Relaxed structures from a DFT study of the MnP-type NiSi(010) / about 10 Å of melt-quenched TiN / MnP-type NiSi(010) junction

They can include metastable forms and reference structures, such as a clean host or a free molecule. Learned potentials proposed many of the starting structures, and made any amorphous part.

The stack (N39Ni84Si84Ti39), relaxed in r2SCAN under constraints:
246
Lattice="7.5598 0 0 -2.807 11.2978 0 0 0 46" pbc="T T F"
Si 1.579 0.156 6.5
Si 6.043 0.783 6.5
Ni 2.607 2.285 6.5
Ni 0.377 3.708 6.5
Si 5.684 3.922 6.5
Si 2.587 4.549 6.5
Ni -0.849 6.051 6.5
Ni 4.482 7.474 6.5
Si 2.228 7.688 6.5
Si -0.868 8.315 6.5
Ni 3.255 9.817 6.5
Ni 1.026 11.24 6.5
Ni 0 0 8.172
Si 4.124 1.502 8.172
Si 1.027 2.13 8.172
Ni 6.333 2.343 8.172
Ni 4.104 3.766 8.172
Si 0.668 5.268 8.172
Si 5.132 5.896 8.172
Ni 2.878 6.109 8.172
Ni 0.649 7.532 8.172
Si 4.772 9.034 8.172
Si 1.676 9.662 8.172
Ni -0.578 9.875 8.172
Si 1.579 0.156 9.844
Si 6.043 0.783 9.844
Ni 2.607 2.285 9.844
Ni 0.377 3.708 9.844
Si 5.684 3.922 9.844
Si 2.587 4.549 9.844
Ni -0.849 6.051 9.844
Ni 4.482 7.474 9.844
Si 2.228 7.688 9.844
Si -0.868 8.315 9.844
Ni 3.255 9.817 9.844
Ni 1.026 11.24 9.844
Si 4.117 1.5 11.534
Si 1.027 2.142 11.522
Ni 6.331 2.346 11.506
Ni 4.097 3.771 11.52
Si 0.676 5.267 11.508
Si 5.121 5.89 11.498
Ni 2.874 6.112 11.497
Ni 0.644 7.531 11.493
Si 4.766 9.031 11.516
Si 1.677 9.662 11.527
Ni -0.578 9.878 11.514
Ni -2.804 11.296 11.498
Ni -0.851 6.057 13.138
Si 1.575 0.143 13.185
Si 6.084 0.762 13.17
Ni 2.602 2.31 13.196
Ni 0.376 3.732 13.188
Si 5.67 3.947 13.189
Si 2.592 4.589 13.214
Ni 4.481 7.453 13.176
Si 2.215 7.624 13.188
Si -0.871 8.305 13.164
Ni 3.264 9.785 13.192
Ni 1.036 11.236 13.219
Si 4.223 1.614 14.74
Si 0.979 2.075 14.779
Ni 6.348 2.352 14.825
Si 0.637 5.33 14.846
Si 4.813 9.014 14.83
Si 1.623 9.538 14.753
Ni 4.114 3.853 14.885
Si 5.16 5.892 14.872
Ni 2.854 6.096 14.948
Ni 0.6 7.541 14.876
Ni -0.614 9.837 14.865
Ni -2.788 11.297 14.895
Ni 1.08 11.236 16.121
Ni 2.649 2.336 16.193
Ni 3.237 9.746 16.242
Ni 0.417 3.683 16.329
Ni 4.506 7.462 16.408
Si 1.758 0.16 16.468
Si 5.962 0.634 16.476
Si 5.835 3.907 16.464
Si 2.419 4.529 16.631
Ni -0.85 6.046 16.551
Si 2.261 7.69 16.556
Si -0.901 8.292 16.59
Ti 0.577 1.754 17.903
N 6.236 1.253 18.075
Ti 1.252 9.617 18.135
Ti 3.641 1.417 18.314
N -0.753 9.065 18.282
Ti 4.537 4.488 18.442
N 2.538 4.967 18.361
Ti 4.679 9.109 18.374
Ti 0.391 4.878 18.791
Ti 2.642 6.941 19.023
Ti -1.016 7.073 18.973
N 1.832 1.531 19.379
N 2.631 9.034 19.393
N 4.345 2.902 19.544
N 4.613 7.49 19.524
Ti 3.196 11.274 19.485
N 5.966 5.203 19.592
N 1.182 11.261 19.586
N 0.761 6.699 19.864
Ti -0.711 10.542 19.91
N 4.903 10.459 19.986
Ti 2.468 3.478 20.075
N 0.455 3.686 20.499
Ti 6.014 3.566 20.752
Ti 4.04 8.886 20.92
N 6.186 1.376 20.985
Ti 4.711 6.102 20.992
Ti 1.258 8.465 21.023
Ti 4.168 1.419 21.104
Ti 0.637 1.704 21.057
N 2.974 5.219 21.165
Ti 1.139 5.557 21.532
N -0.298 9.529 21.589
N 2.629 2.524 21.856
N 2.567 9.727 22.031
N 5.483 4.656 22.335
N 4.625 7.633 22.355
N 1.627 7.293 22.487
Ti 6.301 0.157 22.7
Ti 3.63 4.079 22.783
N 0.425 1.213 22.967
N 4.432 0.824 23.116
Ti -1.625 9.226 23.157
Ti 0.945 10.277 23.166
N 0.634 4.879 23.428
Ti 2.429 1.528 23.53
Ti 3.067 8.45 23.548
Ti -0.143 3.109 23.69
Ti 5.25 6.279 23.699
Ti 0.69 6.751 24.009
N -0.942 7.793 24.175
N -0.676 10.841 24.162
N 3.51 5.44 24.287
N 4.346 9.854 24.251
N 3.49 2.892 24.6
N 1.606 9.428 24.86
Ti 0.429 0.33 24.976
Ti 4.962 1.445 24.994
N 6.113 3.075 25.029
Ti 1.871 4.387 25.022
N 1.081 2.409 25.215
Ti 4.702 4.177 25.67
N 5.484 6.06 25.824
N 1.313 6.18 25.8
Ti 5.492 8.259 25.883
Ti 3.359 10.113 26.028
Ti 0.069 10.343 25.953
Ti 3.41 6.285 26.185
N 3.702 0.704 26.357
Ti 1.559 8.079 26.354
N 3.624 8.208 26.436
N 6.382 0.808 26.508
Ti 2.621 2.283 26.479
Ti -0.409 2.593 26.626
N -1.923 10.333 26.618
Ti -0.421 6.022 26.815
N 3.014 4.276 26.856
N -0.368 8.081 27
Si 5.795 0.425 28.224
Si -1.572 11.025 28.228
Ni 3.469 0.479 28.284
Si 5.497 3.635 28.356
Ni 4.153 8.108 28.403
Si 2.288 4.138 28.452
Ni 2.017 9.652 28.548
Ni 1.324 2.002 28.618
Si -1.13 7.96 28.574
Ni 0.099 4.361 28.66
Ni 5.494 5.844 28.736
Si 2.023 7.368 28.724
Ni 7.376 0.466 29.95
Ni 5.193 1.901 29.93
Si 3.014 2.128 30.006
Si 0.429 10.397 30.028
Si -0.251 2.715 30.098
Ni 3.967 4.271 30.06
Si 3.898 6.582 30.111
Ni -1.736 9.523 30.055
Si 3.604 9.657 30.075
Ni 1.756 5.67 30.169
Si -0.44 6.009 30.164
Ni 0.486 8.141 30.24
Ni 1.368 1.994 31.648
Si 5.841 0.404 31.693
Si 5.449 3.473 31.709
Si 2.408 4.088 31.744
Ni 0.123 4.319 31.714
Ni 5.446 5.774 31.729
Ni 1.999 9.583 31.731
Si -1.441 11.043 31.724
Ni 3.583 0.592 31.762
Si 2.047 7.299 31.786
Si -1.135 7.918 31.797
Ni 4.21 8.147 31.816
Ni 7.418 0.531 33.391
Ni 5.189 1.947 33.415
Si 2.918 2.151 33.39
Si -0.153 2.782 33.385
Ni 3.962 4.276 33.418
Ni 1.731 5.703 33.401
Si -0.531 5.908 33.393
Si 3.941 6.534 33.425
Ni 0.496 8.062 33.395
Ni -1.739 9.495 33.43
Si 3.562 9.738 33.41
Si 0.474 10.326 33.409
Si 5.831 0.373 35.072
Ni 3.578 0.586 35.072
Ni 1.348 2.009 35.072
Si 5.472 3.511 35.072
Si 2.376 4.138 35.072
Ni 0.122 4.352 35.072
Ni 5.453 5.775 35.072
Si 2.016 7.277 35.072
Si -1.08 7.904 35.072
Ni 4.226 8.118 35.072
Ni 1.997 9.541 35.072
Si -1.439 11.043 35.072
Ni 7.411 0.528 36.744
Ni 5.181 1.951 36.744
Si 2.928 2.164 36.744
Si -0.169 2.792 36.744
Ni 3.955 4.294 36.744
Ni 1.726 5.717 36.744
Si -0.528 5.93 36.744
Si 3.936 6.558 36.744
Ni 0.499 8.06 36.744
Ni -1.73 9.483 36.744
Si 3.576 9.696 36.744
Si 0.48 10.324 36.744
Si 5.831 0.373 38.416
Ni 3.578 0.586 38.416
Ni 1.348 2.009 38.416
Si 5.472 3.511 38.416
Si 2.376 4.138 38.416
Ni 0.122 4.352 38.416
Ni 5.453 5.775 38.416
Si 2.016 7.277 38.416
Si -1.08 7.904 38.416
Ni 4.226 8.118 38.416
Ni 1.997 9.541 38.416
Si -1.439 11.043 38.416

The stack (N39Ni84Si84Ti39), relaxed in r2SCAN under constraints:
246
Lattice="7.5598 0 0 -2.807 11.2978 0 0 0 46" pbc="T T F"
Si 1.579 0.156 6.5
Si 6.043 0.783 6.5
Ni 2.607 2.285 6.5
Ni 0.377 3.708 6.5
Si 5.684 3.922 6.5
Si 2.587 4.549 6.5
Ni -0.849 6.051 6.5
Ni 4.482 7.474 6.5
Si 2.228 7.688 6.5
Si -0.868 8.315 6.5
Ni 3.255 9.817 6.5
Ni 1.026 11.24 6.5
Ni 0 0 8.172
Si 4.124 1.502 8.172
Si 1.027 2.13 8.172
Ni 6.333 2.343 8.172
Ni 4.104 3.766 8.172
Si 0.668 5.268 8.172
Si 5.132 5.896 8.172
Ni 2.878 6.109 8.172
Ni 0.649 7.532 8.172
Si 4.772 9.034 8.172
Si 1.676 9.662 8.172
Ni -0.578 9.875 8.172
Si 1.579 0.156 9.844
Si 6.043 0.783 9.844
Ni 2.607 2.285 9.844
Ni 0.377 3.708 9.844
Si 5.684 3.922 9.844
Si 2.587 4.549 9.844
Ni -0.849 6.051 9.844
Ni 4.482 7.474 9.844
Si 2.228 7.688 9.844
Si -0.868 8.315 9.844
Ni 3.255 9.817 9.844
Ni 1.026 11.24 9.844
Ni 7.549 0.004 11.513
Si 4.123 1.5 11.52
Si 1.02 2.115 11.507
Ni 6.326 2.337 11.51
Ni 4.104 3.764 11.508
Si 0.667 5.287 11.501
Si 5.143 5.894 11.516
Ni 2.881 6.117 11.492
Ni 0.646 7.548 11.517
Si 4.768 9.049 11.507
Si 1.69 9.672 11.533
Ni -0.582 9.883 11.502
Ni 0.377 3.705 13.147
Si 1.539 0.132 13.211
Si 6.055 0.786 13.221
Ni 2.58 2.267 13.179
Si 5.701 3.92 13.159
Si 2.586 4.555 13.15
Ni -0.844 6.06 13.202
Ni 4.502 7.478 13.157
Si 2.261 7.701 13.154
Si -0.883 8.342 13.187
Ni 3.268 9.818 13.233
Ni 1.008 11.244 13.173
Ni 4.103 3.776 14.75
Si 4.148 1.524 14.838
Si 0.942 2.086 14.811
Si 0.722 5.265 14.794
Ni 2.903 6.133 14.846
Ni 0.701 7.529 14.8
Si 1.622 9.664 14.831
Ni 6.279 2.328 14.925
Si 5.114 5.948 14.861
Si 4.791 9.014 14.899
Ni -0.602 9.898 14.879
Ni 4.719 11.284 14.969
Ni 2.589 2.259 16.287
Si 2.581 4.431 16.345
Ni -0.754 6.035 16.326
Ni 0.347 3.708 16.354
Si 5.686 4.079 16.401
Si -0.658 8.243 16.435
Ni 3.181 9.742 16.411
Ni 1.174 11.283 16.385
Si 1.721 0.267 16.488
Si 2.193 7.577 16.514
Ni 4.54 7.514 16.567
Si 6.131 0.772 16.73
Ti -2.312 9.719 17.835
N 4.767 4.162 17.897
N -0.482 8.829 18.088
N 6.521 1.581 18.302
Ti 1.024 5.057 18.264
N 1.803 6.958 18.268
Ti 3.66 5.867 18.422
N 4.585 7.717 18.617
Ti 3.312 3.082 18.773
Ti -1.105 7.046 18.787
Ti 2.721 8.626 18.825
Ti 0.871 1.316 19.015
Ti 6.186 3.544 19.086
N 3.026 1.094 19.195
Ti -0.063 10.442 19.27
N 1.875 10.257 19.368
Ti 5.077 0.843 19.475
N -2.213 10.653 19.499
N 2.517 4.745 19.679
N -0.211 5.098 19.814
N 4.685 2.812 20.257
Ti 1.185 6.739 20.47
Ti 4.726 7.795 20.703
Ti 1.094 3.672 20.807
N -0.715 7.419 20.757
N 2.658 8.181 20.783
N 0.893 1.644 21.004
Ti 3.24 1.482 21.293
Ti 3.576 4.833 21.429
Ti 1.864 9.989 21.38
N -0.08 10.382 21.371
Ti -1.953 10.975 21.388
N 5.254 0.624 21.559
Ti -1.222 5.525 21.701
Ti 5.939 2.583 21.806
N 5.049 9.124 22.033
N 4.442 6.487 22.114
N 2.569 3.312 22.192
N 1.831 5.919 22.248
N -0.095 3.769 22.426
Ti -0.737 8.405 22.544
N 5.05 4.201 22.738
Ti 2.84 7.546 22.686
Ti 1.207 2.088 23.046
N 2.417 9.637 23.248
N 3.051 1.142 23.376
N -0.701 6.488 23.443
N 0.383 0.288 23.455
Ti 0.747 5.051 23.62
Ti 4.872 0.47 23.662
Ti 3.862 3.055 23.722
Ti 4.551 9.778 23.755
Ti 4.837 5.836 24.143
Ti -0.583 10.986 24.479
N 3.586 7.559 24.598
N -1.266 9.071 24.567
N 0.977 2.779 24.844
N 5.406 2.012 24.953
N 3.473 4.64 25.06
Ti 2.322 9.267 25.195
Ti -0.454 7.149 25.31
Ti -0.093 1.054 25.398
N 1.134 10.838 25.407
N 0.91 5.517 25.608
N 3.72 10.54 25.562
N 5.871 5.559 25.872
Ti 2.569 6.507 25.91
Ti 1.967 3.727 26.093
Ti 4.958 3.81 26.204
N 1.14 8.136 26.24
N -1.338 11.219 26.274
Ti 5.123 9.511 26.423
Ti 4.838 0.911 26.558
N 3.386 2.328 26.761
Ti 0.175 9.897 26.997
Ti -0.261 5.395 27.294
N 6.981 1.443 27.362
Ti 1.852 1.279 27.673
Si 1.01 7.693 28.016
Si -0.348 3.074 28.059
Si 3.975 7.762 28.227
Ni 2.511 6.057 28.268
Ni 2.527 9.708 28.304
Ni -1.242 7.654 28.392
Si 4.058 4.555 28.522
Ni 4.067 2.358 28.622
Ni 1.752 3.719 28.737
Si 6.957 0.387 28.776
Si 3.796 0.112 28.869
Ni 4.991 9.714 28.921
Ni 5.781 3.868 29.922
Si -0.813 6.045 30.084
Ni 4.476 6.178 30.1
Ni 1.654 0.01 30.183
Ni 0.281 2.263 30.21
Ni 2.301 7.626 30.199
Si 5.574 1.594 30.26
Si 2.546 2.162 30.277
Si 2.151 5.327 30.328
Si -0.981 8.943 30.257
Si 3.261 9.666 30.435
Ni 1.051 9.916 30.489
Si -0.342 3.913 31.769
Si 4.25 4.607 31.791
Si 3.147 0.221 31.92
Si 0.112 0.781 31.912
Ni 1.958 3.734 31.914
Ni 0.697 6.03 31.897
Si 3.842 7.667 31.893
Si 0.751 8.248 31.931
Ni 4.936 9.817 31.882
Ni 5.435 0.013 31.984
Ni 4.165 2.336 31.981
Ni -1.483 7.436 31.95
Ni 5.687 3.809 33.542
Ni 1.588 0.013 33.593
Si 5.737 1.557 33.598
Si 2.589 2.148 33.605
Ni 0.354 2.388 33.567
Si 2.271 5.285 33.567
Si -0.843 5.879 33.586
Ni 4.463 6.119 33.574
Ni 2.248 7.541 33.595
Si -1.182 9.045 33.576
Si 3.297 9.67 33.551
Ni 1.024 9.889 33.552
Si 3.175 0.174 35.24
Si 0.079 0.801 35.24
Ni 4.202 2.304 35.24
Ni 1.973 3.726 35.24
Si -0.281 3.94 35.24
Si 4.183 4.567 35.24
Ni 0.747 6.069 35.24
Ni -1.483 7.492 35.24
Si 3.823 7.706 35.24
Si 0.727 8.333 35.24
Ni 4.851 9.835 35.24
Ni 2.622 11.258 35.24
Ni 1.596 0.018 36.912
Si 5.719 1.521 36.912
Si 2.623 2.148 36.912
Ni 0.369 2.361 36.912
Ni 5.7 3.784 36.912
Si 2.263 5.286 36.912
Si -0.833 5.914 36.912
Ni 4.473 6.127 36.912
Ni 2.244 7.55 36.912
Si -1.192 9.052 36.912
Si 3.271 9.68 36.912
Ni 1.018 9.893 36.912
Si 3.175 0.174 38.584
Si 0.079 0.801 38.584
Ni 4.202 2.304 38.584
Ni 1.973 3.726 38.584
Si -0.281 3.94 38.584
Si 4.183 4.567 38.584
Ni 0.747 6.069 38.584
Ni -1.483 7.492 38.584
Si 3.823 7.706 38.584
Si 0.727 8.333 38.584
Ni 4.851 9.835 38.584
Ni 2.622 11.258 38.584

The stack (N39Ni84Si84Ti39), relaxed in r2SCAN under constraints:
246
Lattice="7.5598 0 0 -2.807 11.2978 0 0 0 46" pbc="T T F"
Si 1.579 0.156 6.5
Si 6.043 0.783 6.5
Ni 2.607 2.285 6.5
Ni 0.377 3.708 6.5
Si 5.684 3.922 6.5
Si 2.587 4.549 6.5
Ni -0.849 6.051 6.5
Ni 4.482 7.474 6.5
Si 2.228 7.688 6.5
Si -0.868 8.315 6.5
Ni 3.255 9.817 6.5
Ni 1.026 11.24 6.5
Ni 0 0 8.172
Si 4.124 1.502 8.172
Si 1.027 2.13 8.172
Ni 6.333 2.343 8.172
Ni 4.104 3.766 8.172
Si 0.668 5.268 8.172
Si 5.132 5.896 8.172
Ni 2.878 6.109 8.172
Ni 0.649 7.532 8.172
Si 4.772 9.034 8.172
Si 1.676 9.662 8.172
Ni -0.578 9.875 8.172
Si 1.579 0.156 9.844
Si 6.043 0.783 9.844
Ni 2.607 2.285 9.844
Ni 0.377 3.708 9.844
Si 5.684 3.922 9.844
Si 2.587 4.549 9.844
Ni -0.849 6.051 9.844
Ni 4.482 7.474 9.844
Si 2.228 7.688 9.844
Si -0.868 8.315 9.844
Ni 3.255 9.817 9.844
Ni 1.026 11.24 9.844
Ni 7.553 0.012 11.512
Si 4.124 1.523 11.511
Si 1.021 2.144 11.52
Ni 6.328 2.341 11.525
Ni 4.09 3.777 11.513
Si 0.659 5.264 11.505
Si 5.136 5.871 11.502
Ni 2.868 6.109 11.492
Ni 0.646 7.526 11.495
Si 4.788 9.057 11.491
Si 1.686 9.648 11.521
Ni -0.575 9.884 11.496
Ni 4.487 7.455 13.087
Ni 1.021 11.254 13.131
Si 1.583 0.195 13.172
Ni 2.576 2.315 13.197
Ni 0.376 3.728 13.193
Si 5.675 3.911 13.181
Si 2.527 4.59 13.185
Ni -0.846 6.034 13.186
Si 2.207 7.618 13.191
Si -0.812 8.303 13.165
Ni 3.28 9.781 13.185
Si 6.087 0.769 13.254
Si 4.943 9.002 14.722
Si 1.611 9.599 14.691
Si 4.155 1.547 14.78
Ni 6.315 2.387 14.843
Ni 4.013 3.796 14.794
Si 5.032 5.906 14.773
Ni 0.108 0.047 14.87
Ni 2.787 6.089 14.919
Ni -0.537 9.905 14.875
Si 0.994 2.158 14.951
Si 0.589 5.226 14.983
Ni 0.612 7.509 14.955
Ni 3.349 9.797 15.963
Si 5.604 3.964 16.328
Ni 1.283 11.208 16.303
Ni 2.676 2.211 16.426
Ni 4.59 7.51 16.377
Si 2.393 7.865 16.361
Si 2.499 4.394 16.545
Ni -0.986 6.074 16.462
Si 1.887 0.13 16.577
Ni 0.264 3.687 16.649
Si -0.873 8.392 16.593
Si 7.023 0.209 17.136
N 5.284 0.35 17.705
N 4.938 3.7 17.901
Ti 0.947 6.115 17.988
N 5.285 6.596 17.972
N 2.606 5.137 18.14
N 1.915 7.854 18.071
N -0.716 8.843 18.301
Ti 2.859 9.657 18.435
Ti 5.907 2.092 18.534
Ti 0.998 1.668 18.572
N 0.004 3.446 18.648
Ti 3.595 6.779 18.842
Ti 3.676 0.426 18.903
Ti 6.132 4.994 18.868
Ti -1.857 10.158 19.001
Ti 3.557 3.84 19.273
Ti 0.717 8.339 19.639
N 4.214 8.813 19.608
N -0.035 6.349 19.742
Ti -1.735 7.569 19.805
N 4.291 2.013 19.88
N 1.736 10.189 19.931
N 2.045 0.326 20.027
N 7.084 1.279 20.028
N 4.634 5.272 20.231
Ti 0.234 3.237 20.648
N 1.986 4.213 21.071
Ti 5.617 1.411 21.323
Ti 1.293 6.101 21.319
Ti 2.942 8.787 21.323
Ti 0.376 10.508 21.374
Ti 0.632 0.539 21.5
Ti 2.889 2.164 21.472
N 6.109 3.288 21.724
Ti -1.343 5.424 21.747
N 5.568 7.346 21.746
N 1.003 8.491 21.792
Ti 3.653 4.913 21.965
N 2.928 6.747 22.175
N 1.081 2.138 22.34
N -1.334 10.174 22.281
N 3.866 0.699 22.493
N 6.658 0.342 22.738
Ti -0.761 8.37 22.678
N 0.278 5.962 22.973
N 3.273 3.378 23.331
Ti 1.279 3.906 23.26
N 3.344 9.052 23.282
Ti 4.402 7.154 23.449
Ti 5.341 3.244 23.469
N 5.121 5.25 23.55
Ti 1.741 7.722 23.607
Ti 2.314 10.931 23.699
Ti -2.514 10.29 23.777
N -0.421 3.456 24.445
N -1.887 8.489 24.419
Ti 2.959 1.705 24.472
Ti 7.119 1.473 24.613
Ti -0.644 5.366 24.718
N 4.976 1.534 24.774
N 1.396 0.393 24.86
Ti 3.629 4.738 25.05
N 1.517 4.92 25.124
N 1.428 9.258 25.054
N 3.391 6.771 25.268
N 3.687 10.791 25.413
Ti 3.593 8.765 25.494
Ti -0.408 8.651 25.684
N 3.091 2.959 26.14
N -0.196 6.852 26.095
Ti 1.133 3.31 26.208
Ti 5.037 2.661 26.369
N 5.418 4.725 26.381
Ti 1.672 6.356 26.369
Ti 1.981 10.558 26.507
N -0.365 1.93 26.611
Ti -2.259 11.275 26.597
Ti 4.64 6.558 27.018
Si 6.289 4.853 27.968
Ni -0.39 7.112 28.038
Ni 5.208 8.782 27.958
Si 2.923 8.682 28.054
Si -0.211 9.562 28.083
Si 2.25 0.996 28.212
Si 6.636 1.636 28.245
Ni 3.081 3.101 28.159
Ni 0.878 4.644 28.333
Si 2.936 5.366 28.344
Ni 4.462 0.921 28.471
Ni 3.789 10.761 28.588
Ni 4.673 4.882 29.69
Si 5.682 7.068 29.701
Ni 1.184 8.552 29.749
Si 4.633 2.657 29.838
Si 1.569 3.057 29.828
Ni -0.715 3.356 29.763
Si 1.121 6.355 29.757
Ni 3.414 7.148 29.782
Ni 0.575 0.984 29.895
Si -2.12 9.983 29.871
Si 2.156 10.581 29.974
Ni -0.013 10.888 29.984
Ni 0.911 4.743 31.411
Si 6.196 4.964 31.423
Ni 4.393 1.006 31.465
Si 2.134 1.224 31.532
Si 6.594 1.811 31.477
Ni 3.142 3.342 31.544
Si 3.138 5.594 31.453
Ni -0.314 7.044 31.492
Ni 5.05 8.453 31.539
Si 2.778 8.646 31.483
Si -0.307 9.279 31.544
Ni 3.825 10.808 31.472
Ni -0.697 3.386 33.137
Si 1.209 6.269 33.133
Si 2.235 10.686 33.134
Ni 0.542 1.033 33.162
Si 4.681 2.533 33.152
Si 1.542 3.188 33.164
Ni 4.642 4.8 33.151
Si 5.679 6.886 33.169
Ni 3.421 7.123 33.165
Ni 1.202 8.539 33.177
Si -2.242 10.065 33.159
Ni -0.023 10.903 33.151
Ni 4.38 0.968 34.821
Si 2.126 1.181 34.821
Si 6.59 1.808 34.821
Ni 3.153 3.311 34.821
Ni 0.924 4.734 34.821
Si 6.23 4.947 34.821
Si 3.134 5.574 34.821
Ni -0.302 7.077 34.821
Ni 5.028 8.5 34.821
Si 2.775 8.713 34.821
Si -0.322 9.34 34.821
Ni 3.802 10.843 34.821
Ni 0.547 1.025 36.493
Si 4.67 2.528 36.493
Si 1.574 3.155 36.493
Ni -0.68 3.369 36.493
Ni 4.651 4.791 36.493
Si 1.215 6.294 36.493
Si 5.678 6.921 36.493
Ni 3.424 7.135 36.493
Ni 1.195 8.557 36.493
Si -2.241 10.06 36.493
Si 2.223 10.687 36.493
Ni -0.031 10.9 36.493
Ni 4.38 0.968 38.165
Si 2.126 1.181 38.165
Si 6.59 1.808 38.165
Ni 3.153 3.311 38.165
Ni 0.924 4.734 38.165
Si 6.23 4.947 38.165
Si 3.134 5.574 38.165
Ni -0.302 7.077 38.165
Ni 5.028 8.5 38.165
Si 2.775 8.713 38.165
Si -0.322 9.34 38.165
Ni 3.802 10.843 38.165

One of the parted halves (N39Ni42Si42Ti39), relaxed in r2SCAN with the first 36 atoms held:
162
Lattice="7.5598 0 0 -2.807 11.2978 0 0 0 46" pbc="T T F"
Si 1.579 0.156 6.5
Si 6.043 0.783 6.5
Ni 2.607 2.285 6.5
Ni 0.377 3.708 6.5
Si 5.684 3.922 6.5
Si 2.587 4.549 6.5
Ni -0.849 6.051 6.5
Ni 4.482 7.474 6.5
Si 2.228 7.688 6.5
Si -0.868 8.315 6.5
Ni 3.255 9.817 6.5
Ni 1.026 11.24 6.5
Ni 0 0 8.172
Si 4.124 1.502 8.172
Si 1.027 2.13 8.172
Ni 6.333 2.343 8.172
Ni 4.104 3.766 8.172
Si 0.668 5.268 8.172
Si 5.132 5.896 8.172
Ni 2.878 6.109 8.172
Ni 0.649 7.532 8.172
Si 4.772 9.034 8.172
Si 1.676 9.662 8.172
Ni -0.578 9.875 8.172
Si 1.579 0.156 9.844
Si 6.043 0.783 9.844
Ni 2.607 2.285 9.844
Ni 0.377 3.708 9.844
Si 5.684 3.922 9.844
Si 2.587 4.549 9.844
Ni -0.849 6.051 9.844
Ni 4.482 7.474 9.844
Si 2.228 7.688 9.844
Si -0.868 8.315 9.844
Ni 3.255 9.817 9.844
Ni 1.026 11.24 9.844
Si 4.116 1.502 11.534
Si 1.029 2.142 11.522
Ni 6.331 2.347 11.504
Ni 4.096 3.772 11.521
Si 0.677 5.269 11.505
Si 5.12 5.893 11.498
Ni 2.874 6.113 11.496
Ni 0.644 7.532 11.492
Si 4.767 9.029 11.518
Si 1.677 9.661 11.527
Ni -0.578 9.879 11.516
Ni -2.803 11.296 11.498
Ni -0.85 6.059 13.138
Si 1.577 0.147 13.186
Si 6.086 0.761 13.169
Ni 2.6 2.314 13.199
Ni 0.375 3.735 13.182
Si 5.673 3.952 13.182
Si 2.588 4.595 13.216
Ni 4.481 7.454 13.182
Si 2.214 7.62 13.192
Si -0.87 8.305 13.166
Ni 3.265 9.784 13.189
Ni 1.038 11.235 13.221
Si 4.224 1.616 14.736
Si 0.976 2.087 14.781
Ni 6.349 2.357 14.821
Si 4.813 9.018 14.832
Si 1.625 9.531 14.752
Ni 0.022 0.001 14.895
Ni 4.116 3.854 14.866
Si 0.631 5.329 14.851
Si 5.162 5.893 14.876
Ni 0.599 7.539 14.882
Ni -0.613 9.836 14.863
Ni 2.851 6.094 14.96
Ni 1.083 11.232 16.11
Ni 2.654 2.355 16.181
Ni 3.235 9.742 16.244
Ni 0.413 3.693 16.349
Ni 4.506 7.464 16.408
Si 1.765 0.172 16.457
Si 5.962 0.634 16.46
Si 5.826 3.912 16.452
Ni -0.854 6.045 16.565
Si 2.258 7.681 16.576
Si -0.901 8.288 16.593
Si 2.412 4.543 16.655
Ti 0.573 1.765 17.879
N 6.244 1.253 18.052
Ti 1.242 9.627 18.135
Ti 3.601 1.449 18.297
N -0.754 9.07 18.277
Ti 4.56 4.528 18.44
N 2.551 4.993 18.381
Ti 4.685 9.101 18.368
Ti 0.417 4.918 18.869
Ti -0.99 7.091 19.003
Ti 2.657 6.943 19.082
N 1.831 1.621 19.36
N 2.648 9.038 19.359
N 4.345 2.93 19.519
N 4.641 7.493 19.549
N 1.16 11.264 19.543
Ti 3.192 11.271 19.453
N 5.987 5.223 19.603
N 0.774 6.711 19.925
Ti -0.711 10.525 19.951
N 4.909 10.481 19.964
Ti 2.501 3.562 20.11
N 0.484 3.755 20.634
Ti 6.034 3.583 20.735
N 6.189 1.416 20.91
Ti 4.064 8.898 20.899
Ti 0.625 1.761 21.023
Ti 4.754 6.128 21.046
Ti 1.253 8.476 21.007
Ti 4.158 1.412 21.055
N 2.986 5.301 21.214
N -0.345 9.496 21.615
Ti 1.142 5.656 21.698
N 2.737 2.578 21.818
N 2.549 9.798 21.924
N 5.525 4.612 22.339
N 4.666 7.667 22.405
Ti 6.272 0.224 22.619
N 1.613 7.388 22.561
Ti 3.641 4.141 22.791
N 0.402 1.376 22.929
N 4.469 0.822 23.121
Ti 0.92 10.265 23.114
Ti -1.664 9.269 23.233
Ti 3.082 8.58 23.45
Ti 2.448 1.618 23.481
Ti -0.197 3.363 23.567
N 0.356 5.227 23.604
Ti 5.401 6.327 23.742
N 4.191 10.14 24.044
N -0.667 10.939 24.045
Ti 0.677 7.073 24.177
N 3.628 5.546 24.325
N -1.076 7.917 24.418
N 3.489 2.947 24.528
Ti 0.473 0.414 24.816
N 6.087 2.997 24.928
N 1.503 9.272 24.889
Ti 4.938 1.377 25.048
Ti 1.865 4.517 24.983
N 1.119 2.484 25.234
Ti 4.761 4.227 25.562
Ti -0.009 10.426 25.813
N 1.442 6.295 25.924
Ti 3.736 10.082 26.02
N 5.569 6.009 26.13
N 6.523 0.768 26.225
Ti 3.512 6.264 26.197
N -1.895 10.104 26.265
N 3.587 0.722 26.388
Ti 2.782 2.485 26.411
Ti -0.391 2.565 26.386
Ti -1.871 8.105 26.362
Ti 1.601 8.127 26.538
N 3.195 4.313 26.801
N 3.61 8.209 26.76
Ti -0.252 5.935 26.92
N -0.196 7.817 27.358
